Relaxed surfaces of Sr20Ta8O39 (P1)

Miller indices refer to the conventional cell with roughly a = 5.9 Å, b = 6.0 Å, c = 33.5 Å, alpha = 93.5°, beta = 90.0°, gamma = 119.6°. A slab's termination, or an adsorbate's site, needn't be the most stable one. Unless it was free, the lattice is the bulk crystal's, which may come from another functional.

A (01-3) slab (195 O, 100 Sr and 40 Ta atoms), relaxed in r2SCAN with the first 83 atoms held:
335
Lattice="5.8776 0 0 -2.9349 35.7325 0 0 0 39.9202" pbc="T T F"
O 3.436 6.364 16.687
O 3.526 16.731 16.75
O 1.116 23.678 16.693
O 3.46 27.013 16.754
Sr 0.02 9.048 17.273
Sr 0.025 19.318 17.309
Sr -0.017 29.677 17.275
Ta 2.856 34.851 17.523
Sr 2.911 4.251 17.827
Sr 2.967 14.616 17.822
Sr 2.95 24.889 17.86
O 0.529 6.921 18.376
O 4.067 10.261 18.435
O 0.59 17.202 18.38
O 0.494 27.557 18.434
O 1.653 20.576 18.538
O -1.812 30.835 18.458
O 1.253 35.673 18.545
Sr 2.839 7.874 18.619
Sr -0.105 12.262 18.63
Sr 2.802 28.51 18.635
Sr -0.132 2.064 18.748
Sr 2.866 18.175 18.66
Sr -0.096 22.529 18.686
Sr -0.107 33.054 18.655
O 2.585 33.19 18.716
O 5.247 4.508 18.896
O 2.403 12.556 18.923
O -0.565 14.764 18.938
O -0.563 25.06 18.893
O -1.653 35.438 18.927
O 2.41 2.245 19.013
O 3.287 22.802 18.973
O 1.282 30.651 19.03
O 1.323 9.933 19.096
O -1.474 20.185 19.12
Ta 2.865 10.882 19.926
O 2.293 26.311 19.95
Ta 2.845 31.511 19.878
Ta 2.827 0.552 19.982
Ta 0.345 5.731 19.952
O 2.3 5.742 19.967
Ta 0.387 16.02 19.959
O 2.352 16.022 19.957
Ta 2.858 21.157 19.992
Ta 0.338 26.308 19.967
O 4.412 11.855 20.799
O 1.318 22.107 20.825
O 4.327 1.498 20.902
O 3.302 9.235 20.94
O 3.17 29.858 20.921
O -1.442 32.346 20.898
O -0.544 6.976 21.036
O -0.56 17.276 20.984
O 2.401 19.485 21
O -0.614 27.536 21.035
Sr -0.108 29.993 21.132
O 0.211 34.597 21.103
Sr -0.082 9.511 21.234
Sr 2.856 34.713 21.178
Sr 2.812 3.554 21.267
Sr 2.876 13.866 21.255
Sr -0.105 19.781 21.287
Sr 2.837 24.161 21.298
O 1.535 32.167 21.317
O 1.544 1.054 21.379
O 1.665 11.46 21.386
O 0.507 4.469 21.473
O 0.597 14.837 21.537
O 4.065 21.784 21.479
O 0.532 25.119 21.541
Sr 2.969 7.154 22.06
Sr 2.974 17.424 22.096
Sr 2.932 27.783 22.061
Ta -0.073 32.957 22.309
Sr -0.018 2.357 22.614
Sr 0.038 12.721 22.608
Sr 0.022 22.995 22.647
O 3.478 5.027 23.162
O 1.139 8.367 23.222
O 3.539 15.308 23.167
O 3.443 25.663 23.22
O 1.137 28.941 23.244
Sr -0.137 23.102 7.64
Sr 0.48 33.107 7.712
Sr 0.144 12.752 7.783
Sr -2.286 30.196 8.328
O 2.83 32.558 8.322
O -0.305 10.687 8.785
O 1.818 35.142 8.817
O 0.317 21.242 8.916
O 1.423 24.245 8.929
O -0.142 31.206 8.924
O 1.791 13.461 9.128
O -0.939 34.548 9.123
O 4.56 13.929 9.204
Sr 2.746 21.906 9.171
O 2.464 16.248 9.33
O -1.583 23.983 9.316
O 3.075 26.604 9.329
O 2.279 5.759 9.442
Sr 3.364 11.564 9.429
Sr -0.311 26.292 9.421
Ta -2.715 34.031 9.393
Sr -0.186 5.42 9.466
Sr 0.007 16.126 9.466
O -0.721 18.468 9.52
Sr 3.055 1.13 9.616
O 4.255 3.394 9.714
O 5.176 7.863 9.728
O 1.485 2.987 9.803
O -0.854 28.71 9.761
O 2.005 9.78 10.132
Ta 2.741 24.946 10.195
O 2.183 30.092 10.246
Ta 0.119 9.462 10.277
Ta 2.906 14.654 10.265
Ta 0.258 19.83 10.321
O 2.2 20.018 10.366
Ta 2.719 4.296 10.518
Ta 0.28 30.046 10.454
Sr 2.948 7.628 11.036
Sr 3.07 17.884 11.148
O 3.032 33.538 11.185
O 2.437 23.236 11.338
O 1.305 25.822 11.261
O 4.906 10.569 11.391
O 4.291 15.644 11.35
O 3.178 12.987 11.481
O 1.426 15.107 11.522
O -0.736 20.953 11.469
Sr 2.89 27.909 11.479
O 4.023 5.396 11.621
Sr -0.182 23.44 11.567
O -1.726 25.579 11.637
Sr -0.157 33.728 11.65
Sr -0.09 2.639 11.654
Sr -0.217 13.223 11.675
O -0.509 31.294 11.654
O 1.459 0.346 11.8
O 4.134 0.05 11.909
O 1.284 4.714 11.873
O 0.642 18.626 11.898
O 0.701 8.528 11.995
O 3.164 2.646 12.067
O 0.657 28.91 12.062
Sr 2.917 31.455 12.342
Sr 2.88 21.148 12.549
Sr 2.709 10.812 12.571
Ta 2.835 0.999 12.935
Sr -0.059 6.405 12.964
Sr 0.086 16.529 13.013
Sr 0.028 26.734 13.04
O 3.399 8.531 13.439
O 3.487 18.962 13.5
O 0.951 12.091 13.604
Sr 2.84 34.995 13.641
Sr 2.771 14.132 13.742
O -1.31 22.489 13.725
Sr 2.831 24.402 13.744
O 3.447 29.569 13.747
O 1.175 32.794 13.738
Sr -0.292 9.796 13.809
Sr -0.125 19.991 13.815
Sr 2.709 4.202 13.921
Sr -0.075 30.295 13.874
O 2.502 26.954 14.011
O 1.338 1.887 14.092
O -0.589 14.422 14.119
O -1.61 32.612 14.148
O 0.363 24.714 14.205
O -0.414 35.114 14.225
O 4.361 1.397 14.314
O 5.258 4.128 14.347
O 4.119 11.796 14.345
O 2.222 16.539 14.291
O 1.433 22.074 14.32
O 1.87 6.369 14.504
Ta 3.145 7.621 15.146
Ta -0.157 12.768 15.144
O -0.636 17.901 15.147
Ta 3.26 17.861 15.125
Ta -0.101 33.354 15.1
O 5.125 7.704 15.201
Ta -0.106 23.035 15.178
O -0.638 28.182 15.16
Ta 3.292 28.184 15.164
Ta -0.17 2.561 15.297
O 1.418 13.689 15.992
O -1.639 24.02 16.014
O 0.302 11.112 16.146
O 2.35 19.164 16.137
O 0.207 31.74 16.14
O 2.373 8.917 16.221
O -0.563 21.396 16.219
Sr 2.832 31.825 16.22
O 1.493 34.181 16.213
O 1.235 3.426 16.311
O 2.288 29.407 16.254
Sr 2.809 0.884 16.405
Sr -0.044 5.671 16.403
Sr -0.055 15.783 16.417
O 0.253 0.726 16.507
Sr 2.795 11.443 16.473
Sr 2.806 21.68 16.48
Sr -0.111 25.995 16.492
O 4.561 13.339 16.618
O -1.46 33.924 16.625
O 4.401 2.786 16.681
O -1.263 18.72 23.31
O -1.671 33.768 23.325
Sr -0.085 6.03 23.415
Sr 2.829 10.367 23.423
Sr 2.845 20.606 23.43
Sr 2.856 31.192 23.39
O -0.359 31.292 23.424
Sr -0.047 16.252 23.482
Sr -0.127 26.473 23.529
Sr 2.818 0.227 23.557
O 5.353 0.3 23.637
O 2.32 23.204 23.631
O 2.304 2.622 23.729
O -0.534 10.648 23.727
O 1.287 33.527 23.695
O 2.371 12.875 23.771
O 0.396 20.944 23.793
O -1.651 28.8 23.757
O 4.261 8.024 23.906
O 1.48 18.357 23.964
Ta -0.108 29.613 24.587
O 5.284 3.874 24.716
Ta -0.078 8.989 24.735
Ta 2.815 34.475 24.719
Ta 3.335 3.868 24.757
O -0.603 14.141 24.769
Ta 3.297 14.163 24.786
Ta -0.103 19.243 24.804
Ta 2.966 24.487 24.822
O -1.005 24.422 25.181
O 1.772 25.914 25.245
O -1.638 20.343 25.521
O 1.466 9.936 25.616
O 1.485 30.525 25.587
O -1.57 35.367 25.629
O 0.376 7.304 25.721
O 2.282 15.479 25.65
Sr 2.803 28.074 25.704
O -0.577 17.602 25.766
O 0.124 28.115 25.807
O 2.554 5.128 25.888
Sr 0.101 22.258 25.939
O -1.456 30.425 25.939
O 3.095 32.797 25.887
Sr -0.122 32.959 25.9
Sr -0.046 1.739 25.965
O 1.499 35.02 26.048
Sr 2.865 7.64 26.147
Sr -0.078 12.039 26.096
O 3.562 2.571 26.246
O 4.607 9.534 26.202
Sr 2.834 17.851 26.22
O 3.519 13.027 26.388
O 0.995 19.927 26.388
O 2.387 23.498 26.412
Sr 0.067 5.265 26.905
Sr 0.141 15.517 26.91
Ta 2.846 31.121 26.955
Sr 0.16 25.822 27.082
Sr 2.915 21.085 27.326
Sr 2.927 10.857 27.363
Sr 2.918 0.669 27.578
O 0.867 3.035 27.691
O -2.088 26.902 27.71
Sr 0.007 29.516 27.921
O 0.657 13.416 28.038
O 2.641 29.417 27.972
O 1.268 31.922 28.042
O -1.005 22.349 28.131
Sr 2.736 34.143 28.117
O -0.546 34.118 28.158
O 5.45 0.769 28.318
Sr 2.957 4.207 28.287
O 4.204 6.505 28.285
Sr -0.114 8.606 28.299
O 1.574 16.936 28.268
O -1.742 31.714 28.374
O -0.691 11.063 28.451
Sr -0.031 18.805 28.533
O 1.391 6.225 28.643
O 2.498 8.79 28.606
O 4.388 16.342 28.613
O 3.357 19.065 28.56
Sr 3.128 14.09 28.714
Sr 3.059 24.166 28.898
O 1.092 27.347 28.899
O 0.652 24.413 29.025
Ta 2.896 27.655 29.204
Ta 0.292 2.159 29.4
O 2.244 11.989 29.523
O 1.938 22.089 29.484
Ta -0.346 32.814 29.482
Ta 0.303 12.178 29.602
O 5.084 3.684 29.686
Ta 2.828 7.105 29.718
Ta 2.95 17.274 29.674
Ta 0.047 22.56 29.671
O 2.157 2.09 29.799
O 3.344 26.238 30.31
Sr 2.463 31.389 30.321
O -0.704 13.504 30.429
O -0.315 20.791 30.447
O -0.002 30.835 30.374
O 1.195 33.518 30.358
Sr -0.174 5.894 30.501
O 2.451 15.658 30.514
Sr 0.02 15.808 30.538
O 3.118 5.39 30.628
O 4.366 8.05 30.614
O -1.773 33.336 30.575
O 1.609 18.384 30.667
Sr 3.12 20.361 30.651
O 3.147 29.055 30.731
Sr 2.822 10.141 30.766
O -1.442 17.913 30.886
O -0.997 23.511 30.88
Sr -0.101 25.83 30.87
O 5.433 1.406 31.044
O 1.505 7.799 30.985
O 0.385 10.78 31.012
Ta -0.913 29.332 31.161
Sr 3.575 2.994 31.502
Sr 2.635 34.957 31.777
O -0.036 28.012 31.969
Sr 0.054 19.16 32.177
Sr -0.052 8.937 32.323

A (011) slab (117 O, 60 Sr and 24 Ta atoms), relaxed in r2SCAN with the first 89 atoms held:
201
Lattice="5.8776 0 0 -2.8948 34.0495 0 0 0 30.4399" pbc="T T F"
Sr 2.987 20.652 11.884
O 2.406 31.017 11.92
O -0.616 32.645 12.09
Ta -2.571 32.652 12.106
O -0.358 4.715 12.225
O 5.25 0.219 12.299
Sr 2.828 4.569 12.251
O 1.544 9.187 12.405
O 0.373 16.831 12.465
Sr 2.867 17.225 12.553
Sr -0.018 10.959 12.694
O -0.545 21.402 12.723
Ta 0.407 23.015 12.862
O 2.372 23.015 12.859
Sr 2.918 1 13.009
O -0.54 24.63 13.003
Sr 2.873 28.807 13.173
O 1.123 2.623 13.336
O 0.378 29.195 13.256
O 3.146 7.221 13.408
Sr -0.087 7.36 13.405
O 2.318 11.773 13.433
O -0.628 13.395 13.625
Ta 3.294 13.378 13.618
O 2.405 15.017 13.814
Sr 2.994 25.378 13.839
O 4.217 2.793 13.912
Sr -0.085 19.16 13.876
O 2.423 19.568 13.953
Ta -0.098 3.981 14.13
O -1.256 27.109 14.148
O -2.377 32.554 14.077
Sr -0.071 31.625 14.414
O 1.493 5.244 14.504
Sr 0.041 15.74 14.561
Sr 2.817 9.668 14.684
Sr 5.737 0.8 14.789
O -0.519 9.967 14.802
O 4.087 17.396 14.84
O 0.618 22.924 14.831
O 1.495 27.113 14.849
O 4.47 5.332 14.951
Ta -0.051 28.407 15.024
Sr 2.896 21.963 15.145
O -1.591 29.661 15.178
O 0.534 33.949 15.159
Ta 2.862 6.544 15.328
O 3.456 13.19 15.586
O 1.343 17.496 15.571
Sr -0.043 25.193 15.599
O 1.259 7.798 15.711
Ta 2.885 18.748 15.723
O 0.227 3.2 15.922
Sr -0.117 12.317 15.93
O -1.445 20.043 15.898
O 3.559 24.23 15.914
O 1.156 29.762 15.9
Sr 2.827 3.43 16.021
O 4.231 7.819 16.159
Sr 2.99 31.42 16.186
Sr 2.859 15.526 16.334
Ta -0.102 9.112 16.555
O 1.685 20.046 16.606
O 0.549 14.601 16.669
O 1.398 10.411 16.785
O -0.507 27.592 16.797
Sr 0.058 21.777 16.907
Sr 2.863 27.998 16.868
O -0.523 32.142 16.944
Ta 0.378 33.778 17.129
O 2.333 33.771 17.114
O 2.591 5.841 17.248
O 2.321 1.344 17.322
Sr -0.101 5.694 17.274
O 4.492 10.313 17.428
O 3.322 17.956 17.488
Sr -0.062 18.35 17.576
Sr 2.931 12.084 17.717
O 2.404 22.527 17.746
O -0.557 24.141 17.883
Ta 3.356 24.14 17.885
Sr -0.01 2.126 18.032
O 2.409 25.756 18.026
Sr -0.056 29.932 18.196
O -2.551 30.32 18.279
O 4.072 3.749 18.359
O 0.217 8.347 18.431
Sr 2.862 8.485 18.428
O -0.611 12.898 18.456
O -0.871 22.13 7.53
Sr 0.031 0.198 7.808
O 2.275 20.34 7.976
Ta 3.273 21.901 8.136
O 2.288 23.453 8.133
O 3.315 28.333 8.323
O 2.016 12.406 8.374
Sr 0.059 24.289 8.626
Sr -0.144 28.061 8.566
Sr 2.717 6.074 8.741
O 0.235 6.45 8.746
O -0.782 10.699 8.677
O 4.226 1.404 8.804
Ta 0.245 12.242 8.888
O -0.701 13.806 8.863
O 1.464 1.518 9.04
Sr 2.875 18.222 9.046
O -0.603 18.608 9.029
O 0.46 31.196 9.037
O 1.468 26.177 9.145
Ta 2.925 2.669 9.29
Sr 2.734 30.477 9.346
Sr 2.954 14.68 9.406
Sr 0.202 20.826 9.573
O 4.402 4.213 9.653
Sr -0.084 8.651 9.717
O -1.479 26.018 9.66
Sr -0.001 33.321 9.736
O 2.428 8.693 9.757
O 1.279 16.371 9.917
O 3.713 21.87 9.938
Ta 2.87 27.284 9.889
O 1.442 4.205 10.017
O -2.478 32.921 10.09
Ta -0.099 5.416 10.293
Sr 3.052 11.257 10.396
O 1.416 28.592 10.356
O 4.297 16.364 10.457
Ta -0.082 17.696 10.632
Sr 2.866 24.149 10.615
O 0.626 12.112 10.702
O 4.222 6.709 10.794
O 0.589 23.2 10.849
O 1.448 19.024 10.872
O -1.679 28.576 10.859
Sr -0.105 2.228 10.969
O 3.193 2.406 11.15
Sr -0.013 30.26 11.209
O 1.315 6.656 11.277
Sr -0.089 14.586 11.327
Ta 2.814 8.071 11.513
O 3.463 13.467 11.598
O 4.305 9.317 11.743
O -1.334 18.827 11.666
O 2.514 26.434 11.746
Sr -0.063 26.805 11.816
Ta 0.349 14.511 18.683
O 2.303 14.45 18.737
O -0.543 16.156 18.807
Sr 0.091 26.417 18.821
Sr 2.88 20.273 18.867
O 1.335 3.869 18.981
O -0.384 20.74 19.022
O 0.592 33.603 19.112
Ta 2.891 5.022 19.178
O 1.584 28.317 19.304
Sr 3.007 32.546 19.349
O 4.475 6.348 19.364
Sr 2.921 16.842 19.484
O 2.414 10.736 19.637
Sr -0.119 10.861 19.643
O -1.456 28.088 19.729
O 1.567 6.486 19.891
O 1.23 18.538 19.94
O 3.536 23.948 19.907
Sr 2.812 1.823 20.011
Sr 0.066 23.173 20.124
Ta 3.034 29.46 20.173
Ta -0.081 7.61 20.334
O 5.153 1.992 20.356
O -1.586 18.726 20.429
O 1.624 30.855 20.453
O 4.212 8.791 20.616
O 0.429 14.405 20.636
Sr 2.836 26.247 20.657
Ta -0.045 19.924 20.846
O -1.384 30.657 20.775
O 0.666 25.406 20.932
O 1.202 0.034 21.044
O 3.214 4.481 20.972
O 1.642 21.063 21.016
Sr -0.101 4.351 21.101
O 1.128 8.936 21.156
Sr 2.624 13.899 21.383
Sr -0.276 16.69 21.366
Sr 0.195 28.694 21.446
Sr 0.115 32.459 21.369
Ta 2.823 10.389 21.478
O -1.066 21.383 21.654
O 4.403 11.323 21.772
O 3.153 16.219 21.808
O 2.615 28.519 21.785
Ta 5.759 1.1 21.868
O -0.398 6.657 21.95
Sr 2.98 22.685 21.914
Sr 2.976 6.931 21.982
Sr 2.692 18.701 22.226
O 1.62 11.497 22.326
O 0.29 18.846 22.442
O 4.292 0.171 22.465
O 0.536 2.564 22.73
Sr -0.033 9.888 23.14

A (001) slab with H added as an adsorbate (1 H, 39 O, 20 Sr and 8 Ta atoms), relaxed in RPBE with the first 61 atoms held:
68
Lattice="6.0211 0 0 -2.9981 5.2327 0 0 0 48.5702" pbc="T T F"
O 2.787 3.567 6.423
Sr -0.224 0.692 6.766
O 3.538 0.963 7.505
Ta 3.432 2.846 8.018
O -0.669 2.808 8.284
O -2.543 4.787 8.836
Sr -0.189 4.944 9.537
O 2.348 2.335 9.556
Sr -0.057 1.412 10.252
O 4.348 0.115 11.624
O -0.597 3.313 11.637
O 1.529 0.745 11.934
Sr 2.85 3.098 11.932
Ta -0.144 4.833 12.871
Sr -0.115 1.317 13.996
O 1.272 3.714 13.989
O 3.189 1.288 14.072
O -1.702 4.133 14.095
Ta 2.904 3.043 15.164
O 1.485 1.952 16.265
O 4.533 2.394 16.293
O 2.63 4.794 16.286
Sr -0.135 4.792 16.382
Ta -0.133 1.293 17.461
Sr 2.853 3.047 18.395
O 1.104 0.201 18.611
O 4.306 0.814 18.579
O 0.212 2.88 18.615
Sr -0.039 4.746 20.109
Sr -0.21 1.207 20.775
O 2.356 3.847 20.773
O 3.465 1.385 21.716
O -0.731 3.285 22.336
Ta 3.316 3.298 22.325
O -2.53 5.226 22.879
Sr 2.812 0.141 23.843
O 2.392 2.749 23.888
Sr -0.03 1.832 24.494
O 1.303 0.429 25.976
O 0.334 3.68 26.02
O 4.091 1.193 26.059
Sr 2.86 3.493 26.363
Ta 2.866 0.01 27.193
Sr -0.172 1.745 28.028
O -1.361 4.071 28.264
O 2.372 1.577 28.39
O 1.425 4.801 28.454
Sr 2.989 3.393 29.896
O -0.615 2.407 30.506
Sr -0.156 5.075 30.529
O -2.473 5.198 31.509
Ta 0.343 1.894 32.061
O 2.326 1.891 32.06
O 0.534 3.821 32.614
O -0.62 1.383 33.614
Sr 2.854 3.942 33.592
Sr 2.978 0.393 34.226
O 2.372 2.215 35.729
O -1.589 4.219 35.666
O 1.651 4.956 35.859
Sr -0.174 2.042 36.088
Ta 2.832 3.766 37.028
Sr 2.864 0.27 37.714
O 4.107 2.53 37.947
O 0.356 0.159 38.059
O 1.227 3.3 38.083
Sr -0.272 1.907 39.532
H 3.581 0.658 40.272
